Relaxed structures from a DFT study of interstitial B at the coincidence interface of NiAl(110) with bcc Ta(110)

They can include metastable forms and reference structures, such as a clean host or a free molecule. Learned potentials proposed many of the starting structures, and made any amorphous part.

A periodic cell (Al48BNi48Ta36), relaxed in r2SCAN with the first 21 atoms held:
133
Lattice="8.5906 0 0 2.8635 8.0993 0 1.9081 0.719 25.8135" pbc="T T T"
Ta 4.364 1.773 21.035
Ta 7.228 1.773 21.035
Ta 10.091 1.773 21.035
Ta 4.667 7.039 21.037
Ta 7.531 7.039 21.037
Ta 10.395 7.039 21.037
Ta 3.089 4.404 21.104
Ta 5.953 4.404 21.104
Ta 8.816 4.404 21.104
Ni 4.522 8.462 23.332
Ni 7.386 8.462 23.332
Ni 10.249 8.462 23.332
Al 3.049 2.422 23.39
Al 5.913 2.422 23.39
Al 8.776 2.422 23.39
Ni 4.52 4.415 23.36
Ni 7.384 4.415 23.36
Ni 10.247 4.415 23.36
Al 5.99 6.406 23.39
Al 8.854 6.406 23.39
Al 11.718 6.406 23.39
Al 1.178 1.679 1.606
Al 4.041 1.679 1.608
Al 6.905 1.679 1.608
Ni 2.611 3.705 1.609
Ni 5.477 3.704 1.609
Ni 8.34 3.704 1.608
Al 4.048 5.728 1.608
Al 6.91 5.729 1.609
Al 9.773 5.73 1.608
Ni 5.475 7.753 1.599
Ni 8.338 7.753 1.6
Ni 11.204 7.753 1.6
Ni 2.609 1.681 3.631
Ni 5.476 1.68 3.632
Ni 8.342 1.679 3.631
Al 4.044 3.708 3.629
Al 6.909 3.709 3.631
Al 9.77 3.71 3.629
Ni 2.612 5.737 3.628
Ni 5.476 5.734 3.633
Ni 8.339 5.739 3.633
Al 4.045 7.756 3.624
Al 6.906 7.758 3.626
Al 9.771 7.758 3.624
Al 4.036 1.688 5.649
Al 6.915 1.69 5.649
Ni 5.471 7.763 5.648
Ni 8.341 7.77 5.646
Ni 11.208 7.764 5.644
Al 1.18 1.689 5.654
Ni 2.607 3.712 5.651
Ni 5.475 3.707 5.652
Ni 8.344 3.715 5.656
Al 4.043 5.736 5.654
Al 6.907 5.739 5.655
Al 9.772 5.74 5.655
Ni 5.477 1.693 7.649
Ni 2.598 1.689 7.683
Ni 8.352 1.7 7.683
Al 4.034 3.719 7.665
Al 6.909 3.722 7.67
Al 9.768 3.719 7.686
Ni 2.613 5.743 7.682
Ni 5.472 5.744 7.68
Ni 8.342 5.744 7.68
Al 4.046 7.769 7.684
Al 6.905 7.764 7.668
Al 9.782 7.767 7.664
Al 4.073 1.694 9.658
Al 6.879 1.699 9.66
Ni 2.612 3.696 9.702
Ni 5.458 3.727 9.669
Ni 8.323 3.698 9.713
Al 6.907 5.749 9.706
Al 9.778 5.731 9.705
Al 4.038 5.765 9.706
Ni 5.49 7.799 9.714
Ni 8.357 7.766 9.668
Ni 11.205 7.8 9.703
Al 9.77 1.699 9.763
Ni 2.866 1.71 11.732
Ni 5.474 1.705 11.744
Ni 8.084 1.698 11.739
Al 9.739 3.689 11.723
Al 4.015 3.804 11.711
Al 6.814 3.8 11.707
Al 7.002 7.707 11.709
Al 9.8 7.701 11.713
Al 4.076 7.817 11.729
Ni 8.373 5.691 11.765
Ni 11.202 5.75 11.769
Ni 5.441 5.813 11.768
B 9.773 1.708 12.845
Ta 8.114 3.12 14.036
Ta 4.048 5.76 14.022
Ta 6.906 5.765 14.018
Ta 9.762 5.768 14.022
Ta 5.708 8.404 14.039
Ta 5.273 3.111 14.053
Ta 2.397 3.158 14.135
Ta 8.548 8.416 14.054
Ta 11.421 8.364 14.143
Ta 4.063 1.702 16.38
Ta 6.923 1.711 16.379
Ta 5.981 4.42 16.405
Ta 8.838 4.423 16.411
Ta 4.959 7.101 16.419
Ta 7.816 7.104 16.413
Ta 9.79 1.709 16.46
Ta 3.126 4.434 16.451
Ta 10.673 7.089 16.46
Ta 5.045 3.07 18.691
Ta 7.905 3.077 18.695
Ta 10.772 3.073 18.707
Ta 4.012 5.743 18.709
Ta 6.873 5.741 18.698
Ta 9.732 5.74 18.708
Ta 5.936 8.459 18.739
Ta 8.799 8.463 18.737
Ta 11.662 8.46 18.753
Ni 4.511 2.371 25.399
Ni 7.374 2.371 25.399
Ni 10.237 2.37 25.399
Al 5.952 4.418 25.401
Al 8.816 4.418 25.401
Al 11.679 4.418 25.4
Ni 4.531 6.466 25.4
Ni 7.394 6.466 25.399
Ni 10.257 6.466 25.399
Al 5.953 8.468 25.379
Al 8.816 8.469 25.38
Al 11.68 8.468 25.38

A periodic cell (Al48BNi48Ta36), relaxed in r2SCAN with the first 21 atoms held:
133
Lattice="8.5906 0 0 2.8635 8.0993 0 1.9081 0.719 25.8135" pbc="T T T"
Ta 4.364 1.773 21.035
Ta 7.228 1.773 21.035
Ta 10.091 1.773 21.035
Ta 4.667 7.039 21.037
Ta 7.531 7.039 21.037
Ta 10.395 7.039 21.037
Ta 3.089 4.404 21.104
Ta 5.953 4.404 21.104
Ta 8.816 4.404 21.104
Ni 4.522 8.462 23.332
Ni 7.386 8.462 23.332
Ni 10.249 8.462 23.332
Al 3.049 2.422 23.39
Al 5.913 2.422 23.39
Al 8.776 2.422 23.39
Ni 4.52 4.415 23.36
Ni 7.384 4.415 23.36
Ni 10.247 4.415 23.36
Al 5.99 6.406 23.39
Al 8.854 6.406 23.39
Al 11.718 6.406 23.39
Al 1.123 1.562 1.607
Al 3.989 1.562 1.609
Al 6.85 1.563 1.608
Ni 2.559 3.581 1.612
Ni 5.421 3.586 1.612
Ni 8.284 3.582 1.613
Al 3.991 5.611 1.604
Al 6.857 5.611 1.607
Al 9.721 5.61 1.605
Ni 5.421 7.639 1.597
Ni 8.286 7.637 1.598
Ni 11.147 7.638 1.593
Ni 2.529 1.5 3.632
Ni 5.396 1.499 3.638
Ni 8.256 1.506 3.635
Al 3.963 3.529 3.634
Al 6.824 3.532 3.632
Al 9.692 3.531 3.632
Ni 2.532 5.553 3.626
Ni 5.39 5.559 3.624
Ni 8.263 5.554 3.626
Al 3.957 7.582 3.615
Al 6.828 7.58 3.619
Al 9.694 7.581 3.619
Al 6.795 5.509 5.639
Ni 5.354 7.537 5.617
Ni 8.242 7.537 5.63
Ni 11.099 7.542 5.636
Al 1.068 1.462 5.659
Al 3.934 1.457 5.657
Al 6.805 1.46 5.663
Ni 2.505 3.477 5.66
Ni 5.367 3.477 5.661
Ni 8.233 3.493 5.653
Al 3.934 5.504 5.653
Al 9.673 5.509 5.652
Ni 8.201 5.463 7.649
Al 6.759 7.486 7.614
Ni 2.465 1.412 7.685
Ni 5.342 1.411 7.688
Ni 8.213 1.412 7.707
Al 3.906 3.426 7.685
Al 6.778 3.424 7.675
Al 9.634 3.431 7.679
Ni 2.485 5.446 7.692
Ni 5.345 5.442 7.67
Al 3.905 7.477 7.666
Al 9.656 7.479 7.665
Ni 5.355 7.432 9.636
Ni 8.123 7.428 9.589
Al 6.737 1.319 9.722
Al 9.601 1.332 9.745
Al 3.867 1.365 9.707
Ni 5.322 3.348 9.705
Ni 8.181 3.337 9.701
Ni 2.429 3.37 9.727
Al 3.917 5.394 9.709
Al 6.761 5.371 9.686
Al 9.6 5.38 9.684
Ni 11.068 7.4 9.723
Al 9.392 7.301 11.565
Al 6.717 3.24 11.716
Al 9.565 3.323 11.748
Al 3.837 3.417 11.724
Ni 8.121 5.218 11.733
Ni 11.053 5.448 11.72
Al 6.768 7.345 11.662
Al 4.096 7.399 11.686
Ni 8.063 1.132 11.831
Ni 5.199 1.332 11.779
Ni 2.45 1.387 11.783
Ni 5.387 5.28 11.754
B 10.968 7.219 12.959
Ta 6.279 0.461 14.021
Ta 9.707 5.699 14.047
Ta 4.04 5.765 14.003
Ta 6.891 5.768 14.013
Ta 3.427 0.492 14.062
Ta 5.21 3.117 14.085
Ta 2.368 3.156 14.114
Ta 8.049 3.152 14.108
Ta 9.222 0.585 14.174
Ta 4.214 1.754 16.43
Ta 7.064 1.752 16.425
Ta 3.189 4.459 16.424
Ta 6.043 4.455 16.409
Ta 8.896 4.453 16.447
Ta 5.092 7.151 16.368
Ta 7.962 7.154 16.36
Ta 10.816 7.15 16.427
Ta 9.947 1.783 16.491
Ta 5.098 3.093 18.711
Ta 7.955 3.094 18.718
Ta 10.827 3.098 18.725
Ta 4.065 5.76 18.691
Ta 6.928 5.766 18.686
Ta 9.787 5.768 18.697
Ta 6.018 8.472 18.746
Ta 8.882 8.476 18.739
Ta 11.743 8.473 18.757
Ni 4.485 2.322 25.399
Ni 7.347 2.323 25.398
Ni 10.21 2.322 25.399
Al 5.924 4.367 25.4
Al 8.787 4.367 25.401
Al 11.651 4.367 25.401
Ni 4.503 6.417 25.397
Ni 7.368 6.418 25.398
Ni 10.231 6.418 25.399
Al 5.925 8.419 25.378
Al 8.789 8.419 25.379
Al 11.651 8.419 25.378

A periodic cell (Al48BNi48Ta36), relaxed in r2SCAN with the first 21 atoms held:
133
Lattice="8.5906 0 0 2.8635 8.0993 0 1.9081 0.719 25.8135" pbc="T T T"
Ta 4.364 1.773 21.035
Ta 7.228 1.773 21.035
Ta 10.091 1.773 21.035
Ta 4.667 7.039 21.037
Ta 7.531 7.039 21.037
Ta 10.395 7.039 21.037
Ta 3.089 4.404 21.104
Ta 5.953 4.404 21.104
Ta 8.816 4.404 21.104
Ni 4.522 8.462 23.332
Ni 7.386 8.462 23.332
Ni 10.249 8.462 23.332
Al 3.049 2.422 23.39
Al 5.913 2.422 23.39
Al 8.776 2.422 23.39
Ni 4.52 4.415 23.36
Ni 7.384 4.415 23.36
Ni 10.247 4.415 23.36
Al 5.99 6.406 23.39
Al 8.854 6.406 23.39
Al 11.718 6.406 23.39
Al 1.231 1.791 1.61
Al 4.095 1.791 1.612
Al 6.956 1.793 1.612
Ni 2.667 3.821 1.603
Ni 5.527 3.822 1.608
Ni 8.393 3.82 1.607
Al 4.099 5.844 1.604
Al 6.963 5.842 1.605
Al 9.828 5.842 1.602
Ni 5.529 7.866 1.604
Ni 8.394 7.862 1.603
Ni 11.255 7.866 1.603
Ni 2.693 1.85 3.64
Ni 5.553 1.857 3.644
Ni 8.42 1.857 3.638
Al 4.12 3.88 3.626
Al 6.986 3.881 3.626
Al 9.856 3.879 3.622
Ni 2.69 5.914 3.622
Ni 5.551 5.913 3.623
Ni 8.424 5.91 3.621
Al 4.121 7.932 3.628
Al 6.989 7.93 3.628
Al 9.85 7.934 3.63
Ni 2.713 3.929 5.646
Ni 5.57 3.934 5.639
Ni 8.459 3.934 5.627
Al 7.017 5.96 5.638
Ni 5.579 7.975 5.648
Al 1.289 1.909 5.662
Al 4.144 1.911 5.667
Al 7.015 1.914 5.661
Al 4.14 5.96 5.65
Al 9.879 5.965 5.652
Ni 8.445 7.991 5.655
Ni 11.307 7.991 5.655
Al 7.053 3.992 7.62
Ni 5.611 6.016 7.647
Ni 2.735 1.968 7.713
Ni 5.605 1.969 7.694
Ni 8.484 1.967 7.691
Al 4.157 4.001 7.67
Al 9.907 4.003 7.67
Ni 2.735 6.032 7.688
Ni 8.467 6.037 7.666
Al 4.177 8.047 7.677
Al 7.034 8.054 7.674
Al 9.906 8.053 7.685
Ni 5.687 4.059 9.595
Ni 8.457 4.054 9.642
Al 7.081 2.023 9.712
Al 4.21 2.069 9.728
Ni 2.742 4.086 9.725
Al 4.21 6.107 9.683
Al 7.052 6.115 9.683
Al 9.896 6.094 9.708
Ni 5.631 8.15 9.7
Ni 8.487 8.142 9.706
Ni 11.384 8.118 9.728
Al 9.938 2.056 9.751
Al 4.414 4.192 11.569
Al 7.043 4.15 11.664
Al 9.718 4.096 11.692
Ni 11.352 6.046 11.72
Ni 5.688 6.273 11.727
Al 9.974 8.075 11.726
Al 7.092 8.25 11.721
Ni 8.498 2.009 11.787
Ni 5.746 2.063 11.782
Ni 2.883 2.261 11.837
Ni 8.424 6.213 11.75
Al 4.246 8.17 11.753
B 2.841 4.281 12.973
Ta 4.659 2.938 14.023
Ta 6.919 5.745 14.013
Ta 4.102 5.817 14.046
Ta 9.769 5.751 14.005
Ta 7.509 2.91 14.066
Ta 11.443 8.347 14.119
Ta 5.761 8.35 14.116
Ta 8.602 8.387 14.088
Ta 10.308 2.814 14.181
Ta 3.91 1.645 16.42
Ta 6.761 1.646 16.425
Ta 2.981 4.359 16.422
Ta 5.834 4.358 16.352
Ta 8.704 4.359 16.36
Ta 10.602 7.047 16.434
Ta 7.749 7.054 16.419
Ta 9.622 1.61 16.495
Ta 4.893 7.053 16.461
Ta 4.958 3.056 18.691
Ta 7.826 3.065 18.697
Ta 10.688 3.06 18.709
Ta 3.956 5.704 18.71
Ta 6.815 5.706 18.698
Ta 9.679 5.71 18.701
Ta 5.888 8.427 18.763
Ta 8.744 8.428 18.752
Ta 11.604 8.421 18.774
Ni 4.538 2.417 25.402
Ni 7.4 2.415 25.401
Ni 10.263 2.417 25.402
Al 5.981 4.465 25.399
Al 8.842 4.465 25.4
Al 11.706 4.465 25.399
Ni 4.557 6.511 25.395
Ni 7.42 6.511 25.396
Ni 10.283 6.51 25.396
Al 5.98 8.517 25.381
Al 8.843 8.516 25.381
Al 11.706 8.516 25.38

A slab (Al48BNi48Ta36), relaxed in r2SCAN with the first 21 atoms held:
133
Lattice="8.5906 0 0 2.8635 8.0993 0 0 0 36.48" pbc="T T F"
Ta 1.503 1.775 13.38
Ta 4.367 1.775 13.38
Ta 7.23 1.775 13.38
Ta 3.086 4.408 13.448
Ta 5.95 4.408 13.448
Ta 8.814 4.408 13.448
Ta 4.67 7.041 13.38
Ta 7.533 7.041 13.38
Ta 10.397 7.041 13.38
Ni 1.654 0.359 15.676
Ni 4.518 0.359 15.676
Ni 7.381 0.359 15.676
Al 3.048 2.416 15.734
Al 5.911 2.416 15.734
Al 8.775 2.416 15.734
Ni 1.654 4.408 15.704
Ni 4.518 4.408 15.704
Ni 7.382 4.408 15.704
Al 3.125 6.4 15.734
Al 5.989 6.4 15.734
Al 8.852 6.4 15.734
B 3.086 4.408 5.923
Ta 1.871 2.748 6.446
Ta 4.302 6.068 6.448
Ta 3.192 0.294 6.496
Ta 5.95 0.358 6.485
Ta 8.708 0.422 6.497
Ta 7.73 3.041 6.481
Ta 4.89 3.102 6.465
Ta 9.873 5.714 6.465
Ta 7.033 5.775 6.481
Ta 3.086 4.408 8.587
Ta 4.035 1.698 8.74
Ta 5.95 4.424 8.708
Ta 8.814 4.392 8.708
Ta 10.728 7.118 8.74
Ta 1.143 1.676 8.835
Ta 6.885 1.707 8.76
Ta 5.03 7.141 8.835
Ta 7.879 7.109 8.76
Ta 2.169 3.096 11.034
Ta 5.019 3.082 11.036
Ta 4.004 5.72 11.035
Ta 9.745 5.735 11.035
Ta 0.22 0.355 11.119
Ta 3.089 0.361 11.119
Ta 5.95 0.358 11.102
Ta 7.887 3.085 11.053
Ta 6.876 5.731 11.053
Al 0.223 0.359 17.729
Al 3.086 0.359 17.729
Al 5.95 0.359 17.729
Ni 1.644 2.361 17.746
Ni 4.508 2.361 17.746
Ni 7.372 2.361 17.746
Al 3.086 4.408 17.75
Al 5.95 4.408 17.75
Al 8.814 4.408 17.75
Ni 4.528 6.456 17.746
Ni 7.391 6.456 17.746
Ni 10.255 6.456 17.746
Ni 1.655 0.359 19.767
Ni 4.518 0.359 19.767
Ni 7.382 0.359 19.767
Al 3.084 2.384 19.771
Al 5.947 2.384 19.771
Al 8.811 2.384 19.771
Ni 1.655 4.409 19.775
Ni 4.518 4.408 19.775
Ni 7.382 4.409 19.775
Al 3.089 6.433 19.771
Al 5.952 6.433 19.771
Al 8.816 6.433 19.771
Al 0.223 0.359 21.794
Al 3.086 0.359 21.794
Al 5.95 0.359 21.793
Ni 1.654 2.38 21.796
Ni 4.518 2.38 21.796
Ni 7.381 2.38 21.796
Al 3.086 4.409 21.798
Al 5.95 4.409 21.798
Al 8.814 4.409 21.798
Ni 4.519 6.437 21.796
Ni 7.382 6.438 21.796
Ni 10.246 6.438 21.796
Ni 1.655 0.359 23.816
Ni 4.518 0.359 23.816
Ni 7.382 0.359 23.816
Al 3.086 2.385 23.823
Al 5.95 2.385 23.823
Al 8.813 2.385 23.823
Ni 1.655 4.409 23.824
Ni 4.518 4.409 23.824
Ni 7.382 4.409 23.824
Al 3.086 6.433 23.823
Al 5.95 6.433 23.823
Al 8.814 6.433 23.823
Al 0.223 0.359 25.84
Al 3.086 0.359 25.84
Al 5.95 0.359 25.84
Al 3.086 4.409 25.843
Al 5.95 4.409 25.843
Al 8.813 4.409 25.843
Ni 1.655 2.384 25.86
Ni 4.518 2.384 25.86
Ni 7.382 2.384 25.86
Ni 4.518 6.434 25.86
Ni 7.382 6.434 25.86
Ni 10.245 6.434 25.86
Ni 1.655 0.359 27.852
Ni 4.518 0.359 27.852
Ni 7.382 0.359 27.852
Al 3.086 2.384 27.878
Al 5.95 2.384 27.878
Al 8.813 2.384 27.878
Ni 1.655 4.409 27.856
Ni 4.518 4.409 27.856
Ni 7.382 4.409 27.856
Al 3.086 6.434 27.878
Al 5.95 6.434 27.878
Al 8.814 6.434 27.878
Ni 1.654 2.384 29.791
Ni 4.518 2.384 29.791
Ni 7.381 2.385 29.791
Ni 4.518 6.434 29.791
Ni 7.382 6.434 29.791
Ni 10.245 6.434 29.791
Al 0.223 0.36 29.973
Al 3.086 0.36 29.973
Al 5.95 0.36 29.973
Al 3.086 4.409 29.975
Al 5.95 4.409 29.975
Al 8.813 4.409 29.975

A slab (Al48BNi48Ta36), relaxed in r2SCAN with the first 21 atoms held:
133
Lattice="8.5906 0 0 2.8635 8.0993 0 0 0 36.48" pbc="T T F"
Ta 1.503 1.775 13.38
Ta 4.367 1.775 13.38
Ta 7.23 1.775 13.38
Ta 3.086 4.408 13.448
Ta 5.95 4.408 13.448
Ta 8.814 4.408 13.448
Ta 4.67 7.041 13.38
Ta 7.533 7.041 13.38
Ta 10.397 7.041 13.38
Ni 1.654 0.359 15.676
Ni 4.518 0.359 15.676
Ni 7.381 0.359 15.676
Al 3.048 2.416 15.734
Al 5.911 2.416 15.734
Al 8.775 2.416 15.734
Ni 1.654 4.408 15.704
Ni 4.518 4.408 15.704
Ni 7.382 4.408 15.704
Al 3.125 6.4 15.734
Al 5.989 6.4 15.734
Al 8.852 6.4 15.734
Ta 0.223 0.359 6.505
Ta 3.086 0.359 6.505
Ta 5.95 0.359 6.505
Ta 2.13 3.047 6.503
Ta 4.994 3.047 6.503
Ta 7.857 3.047 6.503
Ta 4.043 5.769 6.503
Ta 6.906 5.769 6.503
Ta 9.77 5.769 6.503
Ta 1.19 1.706 8.745
Ta 4.053 1.706 8.745
Ta 6.917 1.706 8.745
Ta 3.087 4.408 8.726
Ta 5.95 4.408 8.726
Ta 8.814 4.408 8.726
Ta 4.983 7.111 8.745
Ta 7.846 7.111 8.744
Ta 10.71 7.111 8.744
Ta 2.167 3.079 11.049
Ta 5.031 3.079 11.049
Ta 7.894 3.079 11.049
Ta 4.006 5.737 11.049
Ta 6.87 5.737 11.049
Ta 9.733 5.737 11.049
Ta 0.223 0.358 11.101
Ta 3.086 0.358 11.101
Ta 5.95 0.358 11.101
Al 0.223 0.359 17.729
Al 3.086 0.36 17.728
Al 5.95 0.36 17.729
Ni 1.644 2.361 17.748
Ni 4.509 2.361 17.747
Ni 7.372 2.361 17.749
Al 3.087 4.407 17.749
Al 5.95 4.407 17.75
Al 8.813 4.407 17.749
Ni 4.528 6.456 17.745
Ni 7.392 6.457 17.743
Ni 10.255 6.455 17.743
Ni 1.655 0.357 19.765
Ni 4.519 0.359 19.764
Ni 7.381 0.358 19.767
Al 3.084 2.384 19.774
Al 5.948 2.385 19.777
Al 8.81 2.384 19.777
Ni 1.654 4.408 19.773
Ni 4.518 4.41 19.774
Ni 7.383 4.409 19.776
Al 3.088 6.433 19.766
Al 5.954 6.433 19.766
Al 8.816 6.433 19.767
Al 0.224 0.362 21.793
Al 3.089 0.36 21.791
Al 5.947 0.362 21.794
Ni 1.658 2.377 21.806
Ni 4.514 2.384 21.806
Ni 7.381 2.381 21.812
Al 3.084 4.409 21.796
Al 5.949 4.407 21.798
Al 8.817 4.407 21.799
Ni 4.519 6.438 21.785
Ni 7.383 6.434 21.785
Ni 10.245 6.442 21.785
Ni 1.664 0.357 23.817
Ni 4.509 0.352 23.82
Ni 7.381 0.367 23.816
Al 3.087 2.385 23.84
Al 5.934 2.384 23.833
Al 8.829 2.387 23.832
Ni 1.664 4.418 23.828
Ni 4.509 4.413 23.825
Ni 7.383 4.403 23.823
Al 3.087 6.439 23.806
Al 5.95 6.429 23.806
Al 8.814 6.434 23.808
Al 0.234 0.366 25.835
Al 5.937 0.363 25.837
Ni 7.382 2.385 25.835
Al 5.94 4.406 25.838
Al 8.826 4.409 25.84
Ni 4.518 6.436 25.815
Ni 7.375 6.422 25.821
Ni 10.253 6.45 25.821
Al 3.089 0.362 25.866
Ni 1.684 2.385 25.904
Ni 4.489 2.387 25.904
Al 3.085 4.41 25.87
Ni 7.385 0.343 27.83
Al 5.978 2.385 27.838
Al 8.786 2.388 27.838
Ni 7.379 4.431 27.834
Al 3.089 6.422 27.84
Al 8.814 6.437 27.832
Al 5.948 6.452 27.84
Ni 1.641 0.372 27.882
Ni 4.53 0.377 27.888
Ni 1.643 4.397 27.893
Ni 4.533 4.401 27.887
Al 3.087 2.387 28.017
Ni 4.518 6.438 29.749
Ni 7.382 2.388 29.773
Ni 10.235 6.416 29.752
Ni 7.392 6.46 29.752
Ni 1.346 2.385 29.913
Ni 4.827 2.393 29.913
Al 0.175 0.303 29.987
Al 3.081 0.301 29.992
Al 6.001 0.312 29.991
Al 3.092 4.476 29.995
Al 5.998 4.474 29.989
Al 8.763 4.465 29.993
B 3.087 2.388 30.508

A slab (Al48BNi48Ta36), relaxed in r2SCAN with the first 21 atoms held:
133
Lattice="8.5906 0 0 2.8635 8.0993 0 0 0 36.48" pbc="T T F"
Ta 1.503 1.775 13.38
Ta 4.367 1.775 13.38
Ta 7.23 1.775 13.38
Ta 3.086 4.408 13.448
Ta 5.95 4.408 13.448
Ta 8.814 4.408 13.448
Ta 4.67 7.041 13.38
Ta 7.533 7.041 13.38
Ta 10.397 7.041 13.38
Ni 1.654 0.359 15.676
Ni 4.518 0.359 15.676
Ni 7.381 0.359 15.676
Al 3.048 2.416 15.734
Al 5.911 2.416 15.734
Al 8.775 2.416 15.734
Ni 1.654 4.408 15.704
Ni 4.518 4.408 15.704
Ni 7.382 4.408 15.704
Al 3.125 6.4 15.734
Al 5.989 6.4 15.734
Al 8.852 6.4 15.734
B 1.172 1.709 5.888
Ta 8.558 0.057 6.461
Ta 2.984 0.416 6.464
Ta 5.822 0.353 6.476
Ta 7.948 2.997 6.459
Ta 5.11 3.06 6.476
Ta 2.374 3.36 6.457
Ta 4.141 5.699 6.484
Ta 6.896 5.77 6.48
Ta 9.658 5.84 6.495
Ta 1.184 1.711 8.607
Ta 4.048 1.724 8.724
Ta 6.913 1.692 8.724
Ta 5.977 4.409 8.742
Ta 8.822 4.417 8.72
Ta 4.962 7.107 8.733
Ta 3.128 4.44 8.819
Ta 7.806 7.116 8.758
Ta 10.651 7.083 8.837
Ta 2.159 3.058 11.031
Ta 5.033 3.074 11.047
Ta 7.902 3.072 11.031
Ta 0.224 0.376 11.082
Ta 3.073 0.363 11.079
Ta 5.94 0.366 11.104
Ta 4.004 5.747 11.061
Ta 6.868 5.739 11.052
Ta 9.725 5.734 11.065
Al 0.223 0.359 17.729
Al 3.086 0.358 17.729
Al 5.95 0.358 17.729
Ni 1.645 2.361 17.746
Ni 4.508 2.36 17.747
Ni 7.371 2.36 17.746
Al 3.086 4.408 17.749
Al 5.95 4.408 17.749
Al 8.813 4.408 17.749
Ni 4.528 6.456 17.746
Ni 7.392 6.456 17.746
Ni 10.255 6.456 17.747
Ni 1.654 0.359 19.766
Ni 4.518 0.359 19.767
Ni 7.382 0.358 19.766
Al 3.083 2.384 19.771
Al 5.947 2.384 19.771
Al 8.81 2.384 19.771
Ni 1.654 4.408 19.775
Ni 4.518 4.408 19.775
Ni 7.382 4.408 19.775
Al 3.089 6.433 19.771
Al 5.952 6.433 19.771
Al 8.816 6.433 19.771
Al 0.223 0.359 21.793
Al 3.086 0.359 21.793
Al 5.95 0.359 21.793
Ni 1.654 2.38 21.795
Ni 4.517 2.38 21.795
Ni 7.381 2.38 21.796
Al 3.086 4.409 21.798
Al 5.95 4.409 21.798
Al 8.813 4.409 21.798
Ni 4.519 6.437 21.796
Ni 7.382 6.438 21.795
Ni 10.245 6.437 21.796
Ni 1.654 0.359 23.816
Ni 4.518 0.359 23.816
Ni 7.381 0.359 23.816
Al 3.086 2.385 23.823
Al 5.949 2.385 23.823
Al 8.813 2.385 23.823
Ni 1.654 4.409 23.824
Ni 4.518 4.409 23.824
Ni 7.381 4.409 23.824
Al 3.086 6.433 23.823
Al 5.95 6.433 23.823
Al 8.813 6.433 23.823
Al 0.222 0.359 25.84
Al 3.086 0.359 25.84
Al 5.949 0.359 25.84
Al 3.086 4.409 25.843
Al 5.949 4.409 25.843
Al 8.813 4.409 25.843
Ni 1.654 2.384 25.86
Ni 4.518 2.384 25.86
Ni 7.381 2.384 25.86
Ni 4.518 6.434 25.86
Ni 7.381 6.434 25.86
Ni 10.245 6.434 25.86
Ni 1.654 0.36 27.851
Ni 4.518 0.36 27.851
Ni 7.381 0.36 27.851
Al 3.086 2.384 27.878
Al 5.949 2.384 27.878
Al 8.813 2.384 27.878
Ni 1.654 4.409 27.855
Ni 4.518 4.409 27.855
Ni 7.381 4.409 27.855
Al 3.086 6.434 27.878
Al 5.95 6.434 27.878
Al 8.813 6.434 27.878
Ni 1.654 2.385 29.791
Ni 4.518 2.385 29.791
Ni 7.381 2.385 29.791
Ni 4.518 6.434 29.791
Ni 7.381 6.434 29.791
Ni 10.245 6.434 29.791
Al 0.222 0.36 29.973
Al 3.086 0.36 29.973
Al 5.949 0.36 29.973
Al 3.086 4.409 29.974
Al 5.949 4.409 29.974
Al 8.813 4.409 29.974
